Relaxed surfaces of Se3TeMg4 (Pmn21)

Miller indices refer to the conventional cell with roughly a = 8.6 Å, b = 7.5 Å, c = 7.0 Å. A slab's termination, or an adsorbate's site, needn't be the most stable one. Unless it was free, the lattice is the bulk crystal's, which may come from another functional.

A (010) slab (16 Mg, 12 Se and 4 Te atoms), relaxed in r2SCAN:
32
Lattice="6.969 0 0 0 8.6201 0 0 0 26.8438" pbc="T T F"
Te 3.364 0 6.867
Se 3.437 4.31 7.158
Mg 5.897 0 7.701
Mg 5.776 4.31 7.891
Mg 2.686 2.222 8.372
Mg 2.686 6.398 8.372
Se 0.033 2.154 8.505
Se 0.033 6.466 8.505
Se 3.548 2.15 10.861
Se 3.548 6.47 10.861
Mg 6.127 2.05 10.951
Mg 6.127 6.57 10.951
Mg 2.665 0 11.98
Mg 2.896 4.31 12.146
Se 0.084 0 12.178
Te 0.092 4.31 12.233
Te 3.576 0 14.611
Mg 6.38 0 14.698
Se 3.568 4.31 14.665
Mg 6.15 4.31 14.864
Mg 2.643 2.26 15.893
Mg 2.643 6.36 15.893
Se 0.064 2.16 15.983
Se 0.064 6.46 15.983
Se 3.518 2.156 18.339
Se 3.518 6.464 18.339
Mg 6.171 2.088 18.471
Mg 6.171 6.532 18.471
Mg 2.291 0 18.952
Mg 2.412 4.31 19.143
Se 6.922 0 19.686
Te 6.849 4.31 19.977

A (010) slab (16 Mg, 12 Se and 4 Te atoms), relaxed in r2SCAN:
32
Lattice="6.969 0 0 0 8.6201 0 0 0 26.8801" pbc="T T F"
Se 3.391 2.161 7.056
Se 3.391 6.459 7.056
Mg 5.719 2.039 7.773
Mg 5.719 6.581 7.773
Mg 2.659 0 8.183
Mg 2.89 4.31 8.354
Se 0.051 0 8.491
Te 0.061 4.31 8.503
Te 3.565 0 10.873
Se 3.552 4.31 10.935
Mg 6.362 0 11.015
Mg 6.126 4.31 11.157
Mg 2.674 2.26 12.206
Mg 2.674 6.361 12.206
Se 0.084 2.157 12.251
Se 0.084 6.463 12.251
Se 3.568 2.153 14.629
Se 3.568 6.467 14.629
Mg 6.159 2.05 14.674
Mg 6.159 6.57 14.674
Mg 2.642 0 15.723
Se 0.068 0 15.946
Mg 2.878 4.31 15.865
Te 0.08 4.31 16.007
Te 3.546 0 18.377
Se 3.535 4.31 18.39
Mg 6.374 0 18.526
Mg 6.144 4.31 18.697
Mg 2.235 2.271 19.107
Mg 2.235 6.349 19.107
Se 6.876 2.149 19.825
Se 6.876 6.471 19.825

A (100) slab (16 Mg, 12 Se and 4 Te atoms), relaxed in r2SCAN with the first 16 atoms held:
32
Lattice="6.969 0 0 0 7.462 0 0 0 29.5061" pbc="T T F"
Mg 6.063 4.913 11.47
Se 6.966 2.5 11.56
Se 3.482 4.962 11.582
Mg 2.579 2.549 11.672
Se 3.488 1.3 13.726
Mg 6.07 1.405 13.726
Te 0.009 6.242 13.726
Mg 2.808 6.262 13.726
Mg 2.579 2.549 15.78
Se 6.966 2.5 15.892
Se 3.482 4.962 15.87
Mg 6.063 4.913 15.982
Te 3.494 1.22 18.036
Mg 6.292 1.2 18.036
Mg 2.585 6.057 18.036
Se 0.004 6.162 18.036
Se 6.878 2.382 7.185
Se 3.411 5.059 7.177
Mg 2.303 2.881 7.599
Mg 5.783 4.55 7.743
Te 3.496 1.214 9.417
Mg 6.315 1.197 9.372
Mg 2.593 6.045 9.377
Se 6.956 6.128 9.377
Se 0.017 2.49 20.162
Mg 6.117 4.947 20.189
Se 3.5 4.976 20.183
Mg 2.617 2.548 20.364
Mg 5.826 0.983 21.862
Mg 2.484 6.621 21.858
Se 3.442 1.382 22.454
Te 6.904 6.067 22.598

A (110) slab (16 Mg, 12 Se and 4 Te atoms), relaxed in r2SCAN:
32
Lattice="6.969 0 0 0 11.4012 0 0 0 24.6281" pbc="T T F"
Te 6.938 2.582 6.856
Se 3.476 11.287 7.553
Mg 2.475 2.162 7.775
Mg 5.864 0.402 8.029
Se 6.962 6.564 8.414
Mg 6.196 4.204 8.989
Se 3.551 4.079 9.12
Mg 2.346 6.31 9.085
Mg 2.66 10.461 9.798
Se 0.063 10.556 9.92
Mg 6.153 8.121 10.222
Se 3.555 8.101 10.403
Se 0.08 3.24 11.311
Mg 2.677 3.349 11.462
Mg 6.379 0.77 11.828
Te 3.566 0.753 11.855
Te 0.081 7.39 12.773
Mg 2.894 7.373 12.8
Mg 6.161 4.793 13.166
Se 3.564 4.903 13.317
Se 0.071 0.042 14.225
Mg 2.668 0.022 14.407
Se 3.548 8.987 14.708
Mg 6.144 9.083 14.83
Mg 5.83 1.833 15.543
Se 0.067 4.064 15.508
Mg 2.712 3.938 15.64
Se 3.478 1.579 16.214
Mg 2.38 7.74 16.599
Mg 5.959 5.981 16.853
Se 6.961 8.256 17.075
Te 3.453 5.56 17.772

A (120) slab (24 Mg, 18 Se and 6 Te atoms), relaxed in r2SCAN:
48
Lattice="6.969 0 0 0 18.7857 0 0 0 23.9182" pbc="T T F"
Se 3.48 1.453 7.116
Se 0 4.029 7.319
Mg 5.86 1.827 7.718
Mg 2.373 3.529 7.892
Se 3.5 8.841 7.87
Te 6.966 11.656 8.039
Te 3.458 16.145 8.434
Mg 5.885 9.212 8.475
Mg 2.532 10.976 8.729
Mg 2.734 18.753 9.046
Se 0.075 -0.001 9.098
Mg 5.976 16.476 9.304
Mg 6.156 5.06 9.488
Se 3.557 4.943 9.654
Mg 2.681 7.38 9.774
Se 0.08 7.462 9.917
Se 3.555 12.381 10.607
Mg 6.175 12.427 10.583
Mg 2.668 14.834 10.705
Se 0.065 14.858 10.952
Se 3.556 0.941 11.367
Mg 6.158 0.896 11.36
Te 0.084 3.51 11.661
Mg 2.907 3.457 11.679
Mg 6.391 8.409 12.24
Te 3.568 8.356 12.257
Se 0.071 10.926 12.551
Mg 2.673 10.97 12.558
Se 3.549 15.794 12.967
Mg 6.152 15.818 13.213
Mg 2.691 18.225 13.335
Se 0.071 18.271 13.311
Se 3.564 4.404 14.001
Mg 6.166 4.487 14.144
Se 0.073 6.924 14.264
Mg 2.671 6.806 14.43
Mg 2.491 14.176 14.614
Se 3.56 11.867 14.82
Mg 6.219 11.899 14.872
Mg 6.016 0.89 15.189
Mg 2.4 2.655 15.443
Te 6.942 14.507 15.485
Te 3.482 0.211 15.879
Se 0.016 3.025 16.048
Mg 5.857 8.337 16.027
Mg 2.376 10.039 16.2
Se 3.484 7.837 16.599
Se 6.964 10.413 16.802
